Relaxed structures from a DFT study of 1,2,4-triazole adsorbed on Si(100)-(2×1), with one H on each dimer atom

They can include metastable forms and reference structures, such as a clean host or a free molecule. Learned potentials proposed many of the starting structures, and made any amorphous part.

A slab (C2H27N3Si56), relaxed in r2SCAN+rVV10 with the first 32 atoms held:
88
Lattice="10.8715 0 0 0 10.8715 0 0 0 31" pbc="T T F"
H 0.806 0.806 5.006
H 6.239 0.804 5
H 1.912 1.912 5.006
H 7.35 1.914 5
H 3.524 3.524 5.006
H 8.957 3.522 5
H 4.63 4.63 5.006
H 10.068 4.632 5
H 0.804 6.239 5
H 6.242 6.242 5.006
H 7.348 7.348 5.006
H 1.914 7.35 5
H 3.522 8.957 5
H 8.959 8.959 5.006
H 4.632 10.068 5
H 10.066 10.066 5.006
Si 0 0 5.928
Si 5.436 0 5.928
Si 2.718 2.718 5.928
Si 8.154 2.718 5.928
Si 0 5.436 5.928
Si 5.436 5.436 5.928
Si 2.718 8.154 5.928
Si 8.154 8.154 5.928
Si 4.077 1.359 7.287
Si 9.513 1.359 7.287
Si 1.359 4.077 7.287
Si 6.795 4.077 7.287
Si 4.077 6.795 7.287
Si 9.513 6.795 7.287
Si 1.359 9.513 7.287
Si 6.795 9.513 7.287
Si 8.13 0.026 8.643
Si 5.459 2.698 8.644
Si 10.846 2.742 8.643
Si 8.174 5.413 8.644
Si 2.697 5.459 8.645
Si 0.026 8.13 8.643
Si 5.413 8.175 8.645
Si 2.742 10.846 8.643
Si 1.357 1.358 9.911
Si 4.08 4.081 9.922
Si 6.791 6.792 9.923
Si 9.514 9.514 9.912
Si 6.794 1.363 10.085
Si 9.509 4.077 10.085
Si 1.363 6.795 10.085
Si 4.077 9.509 10.085
Si 0 0 11.229
Si 2.715 2.716 11.223
Si 8.156 8.156 11.224
Si 5.434 5.438 11.253
Si 5.436 0 11.478
Si 8.148 2.723 11.492
Si 0 5.436 11.478
Si 2.723 8.149 11.493
Si 9.589 1.283 12.722
Si 4 1.438 12.713
Si 1.438 4.002 12.713
Si 9.434 6.871 12.714
Si 6.87 9.434 12.713
Si 1.282 9.59 12.723
Si 6.716 4.156 12.751
Si 4.154 6.718 12.754
Si 2.212 0.51 13.935
Si 0.509 2.214 13.934
Si 10.362 8.66 13.935
Si 8.658 10.362 13.934
Si 4.915 3.218 13.953
Si 3.213 4.92 13.957
Si 7.654 5.956 13.954
Si 5.952 7.658 13.959
H 2.591 0.137 15.332
H 0.134 2.592 15.33
H 5.277 2.778 15.331
H 2.77 5.279 15.334
H 8.094 5.591 15.332
H 5.595 8.103 15.335
H 10.736 8.281 15.332
H 8.279 10.738 15.33
N 5.394 5.489 16.596
H 6.818 3.967 17.096
H 3.959 6.99 17.151
C 6.101 4.715 17.394
C 4.662 6.235 17.466
N 5.8 4.992 18.673
N 4.872 5.971 18.743
H 6.16 4.58 19.517

A slab (C2H27N3Si56), relaxed in r2SCAN+rVV10 with the first 32 atoms held:
88
Lattice="10.8715 0 0 0 10.8715 0 0 0 31" pbc="T T F"
H 0.806 0.806 5.006
H 6.239 0.804 5
H 1.912 1.912 5.006
H 7.35 1.914 5
H 3.524 3.524 5.006
H 8.957 3.522 5
H 4.63 4.63 5.006
H 10.068 4.632 5
H 0.804 6.239 5
H 6.242 6.242 5.006
H 7.348 7.348 5.006
H 1.914 7.35 5
H 3.522 8.957 5
H 8.959 8.959 5.006
H 4.632 10.068 5
H 10.066 10.066 5.006
Si 0 0 5.928
Si 5.436 0 5.928
Si 2.718 2.718 5.928
Si 8.154 2.718 5.928
Si 0 5.436 5.928
Si 5.436 5.436 5.928
Si 2.718 8.154 5.928
Si 8.154 8.154 5.928
Si 4.077 1.359 7.287
Si 9.513 1.359 7.287
Si 1.359 4.077 7.287
Si 6.795 4.077 7.287
Si 4.077 6.795 7.287
Si 9.513 6.795 7.287
Si 1.359 9.513 7.287
Si 6.795 9.513 7.287
Si 8.131 0.026 8.643
Si 5.46 2.695 8.644
Si 10.847 2.742 8.643
Si 8.177 5.413 8.645
Si 2.696 5.459 8.643
Si 0.024 8.13 8.643
Si 5.413 8.175 8.644
Si 2.742 10.848 8.644
Si 1.358 1.36 9.915
Si 4.08 4.079 9.919
Si 6.794 6.793 9.92
Si 9.513 9.514 9.914
Si 6.797 1.362 10.084
Si 9.513 4.077 10.086
Si 1.36 6.794 10.083
Si 4.078 9.511 10.084
Si 2.718 2.718 11.228
Si 5.441 5.432 11.241
Si 8.154 8.158 11.229
Si 0.003 10.869 11.231
Si 5.438 0.002 11.48
Si 8.152 2.723 11.491
Si 0 5.437 11.485
Si 2.72 8.149 11.484
Si 9.588 1.279 12.723
Si 4.007 1.44 12.715
Si 1.443 4.006 12.723
Si 6.719 4.153 12.745
Si 4.154 6.716 12.729
Si 9.434 6.875 12.719
Si 6.871 9.438 12.722
Si 1.284 9.583 12.723
Si 2.228 0.496 13.933
Si 0.527 2.195 13.919
Si 7.647 5.957 13.947
Si 5.942 7.652 13.943
Si 10.368 8.655 13.945
Si 8.665 10.358 13.942
Si 4.931 3.214 13.959
Si 3.233 4.923 13.951
H 2.595 0.131 15.333
H 0.173 2.545 15.331
H 5.297 2.821 15.347
H 2.843 5.302 15.341
H 8.04 5.631 15.343
H 5.566 8.033 15.337
H 10.743 8.278 15.339
H 8.288 10.737 15.338
H 8.226 2.317 16.037
C 8.172 3.178 16.686
H 10.211 3.774 16.785
N 9.247 3.9 17.047
N 7.089 3.684 17.244
C 7.579 4.739 17.946
N 8.887 4.915 17.858
H 6.961 5.395 18.537

A slab (C2H27N3Si56), relaxed in r2SCAN+rVV10 with the first 32 atoms held:
88
Lattice="10.8715 0 0 0 10.8715 0 0 0 31" pbc="T T F"
H 0.806 0.806 5.006
H 6.239 0.804 5
H 1.912 1.912 5.006
H 7.35 1.914 5
H 3.524 3.524 5.006
H 8.957 3.522 5
H 4.63 4.63 5.006
H 10.068 4.632 5
H 0.804 6.239 5
H 6.242 6.242 5.006
H 7.348 7.348 5.006
H 1.914 7.35 5
H 3.522 8.957 5
H 8.959 8.959 5.006
H 4.632 10.068 5
H 10.066 10.066 5.006
Si 0 0 5.928
Si 5.436 0 5.928
Si 2.718 2.718 5.928
Si 8.154 2.718 5.928
Si 0 5.436 5.928
Si 5.436 5.436 5.928
Si 2.718 8.154 5.928
Si 8.154 8.154 5.928
Si 4.077 1.359 7.287
Si 9.513 1.359 7.287
Si 1.359 4.077 7.287
Si 6.795 4.077 7.287
Si 4.077 6.795 7.287
Si 9.513 6.795 7.287
Si 1.359 9.513 7.287
Si 6.795 9.513 7.287
Si 8.131 0.024 8.643
Si 5.459 2.696 8.643
Si 10.848 2.741 8.644
Si 8.176 5.413 8.644
Si 2.695 5.459 8.644
Si 0.025 8.13 8.643
Si 5.413 8.177 8.645
Si 2.742 10.847 8.644
Si 1.359 1.358 9.916
Si 4.079 4.08 9.918
Si 6.793 6.794 9.92
Si 9.514 9.512 9.915
Si 6.793 1.359 10.083
Si 9.511 4.078 10.084
Si 1.362 6.797 10.085
Si 4.077 9.512 10.086
Si 10.869 0.001 11.232
Si 2.718 2.719 11.229
Si 5.432 5.439 11.24
Si 8.157 8.154 11.229
Si 8.149 2.719 11.484
Si 0.002 5.438 11.481
Si 2.722 8.151 11.491
Si 5.437 10.87 11.485
Si 9.583 1.282 12.723
Si 4.005 1.442 12.723
Si 1.44 4.006 12.718
Si 6.716 4.154 12.728
Si 4.153 6.717 12.743
Si 9.437 6.87 12.722
Si 6.874 9.433 12.72
Si 1.279 9.586 12.725
Si 2.197 0.526 13.921
Si 0.496 2.225 13.934
Si 4.924 3.232 13.949
Si 7.65 5.941 13.944
Si 5.953 7.646 13.947
Si 10.357 8.663 13.943
Si 8.655 10.367 13.945
Si 3.215 4.93 13.96
H 2.55 0.17 15.332
H 0.131 2.592 15.334
H 5.304 2.84 15.339
H 8.031 5.565 15.337
H 5.623 8.036 15.344
H 10.734 8.284 15.338
H 8.277 10.742 15.34
H 2.826 5.296 15.35
H 2.301 8.469 16.069
C 3.164 8.327 16.702
H 3.936 10.304 16.84
N 3.98 9.326 17.077
N 3.581 7.191 17.228
C 4.682 7.571 17.926
N 4.969 8.861 17.867
H 5.289 6.885 18.495

A slab (C2H27N3Si56), relaxed in r2SCAN+rVV10 with the first 32 atoms held:
88
Lattice="10.8715 0 0 0 10.8715 0 0 0 31" pbc="T T F"
H 0.806 0.806 5.006
H 6.239 0.804 5
H 1.912 1.912 5.006
H 7.35 1.914 5
H 3.524 3.524 5.006
H 8.957 3.522 5
H 4.63 4.63 5.006
H 10.068 4.632 5
H 0.804 6.239 5
H 6.242 6.242 5.006
H 7.348 7.348 5.006
H 1.914 7.35 5
H 3.522 8.957 5
H 8.959 8.959 5.006
H 4.632 10.068 5
H 10.066 10.066 5.006
Si 0 0 5.928
Si 5.436 0 5.928
Si 2.718 2.718 5.928
Si 8.154 2.718 5.928
Si 0 5.436 5.928
Si 5.436 5.436 5.928
Si 2.718 8.154 5.928
Si 8.154 8.154 5.928
Si 4.077 1.359 7.287
Si 9.513 1.359 7.287
Si 1.359 4.077 7.287
Si 6.795 4.077 7.287
Si 4.077 6.795 7.287
Si 9.513 6.795 7.287
Si 1.359 9.513 7.287
Si 6.795 9.513 7.287
Si 8.131 0.023 8.643
Si 5.459 2.696 8.643
Si 10.848 2.74 8.643
Si 8.174 5.414 8.644
Si 2.695 5.462 8.643
Si 0.025 8.132 8.643
Si 5.412 8.177 8.645
Si 2.742 10.846 8.644
Si 1.357 1.354 9.915
Si 4.079 4.082 9.916
Si 6.792 6.796 9.922
Si 9.516 9.514 9.917
Si 6.791 1.357 10.082
Si 9.511 4.078 10.081
Si 1.365 6.803 10.085
Si 4.076 9.511 10.088
Si 2.721 2.715 11.22
Si 5.429 5.442 11.244
Si 8.157 8.156 11.23
Si 0.003 10.867 11.239
Si 8.151 2.715 11.478
Si -0.001 5.446 11.472
Si 2.718 8.16 11.501
Si 5.436 10.869 11.487
Si 9.582 1.281 12.72
Si 3.994 1.434 12.721
Si 1.427 4 12.696
Si 6.722 4.152 12.721
Si 9.444 6.877 12.722
Si 6.877 9.435 12.724
Si 1.284 9.595 12.747
Si 4.157 6.731 12.751
Si 2.195 0.534 13.946
Si 0.494 2.228 13.925
Si 4.934 3.217 13.935
Si 3.222 4.908 13.915
Si 7.661 5.936 13.935
Si 8.66 10.365 13.949
Si 5.968 7.643 13.953
Si 10.365 8.662 13.957
H 0.122 2.621 15.317
H 5.295 2.849 15.338
H 2.803 5.213 15.321
H 8.04 5.556 15.329
H 8.275 10.747 15.34
H 2.544 0.225 15.355
H 5.656 8.018 15.358
H 10.732 8.274 15.35
N 3.207 8.754 16.373
H 2.928 6.729 16.496
N 3.42 7.522 16.879
H 4.155 10.548 16.918
C 4.064 9.484 17.07
C 4.376 7.56 17.823
N 4.806 8.798 17.975
H 4.714 6.689 18.361
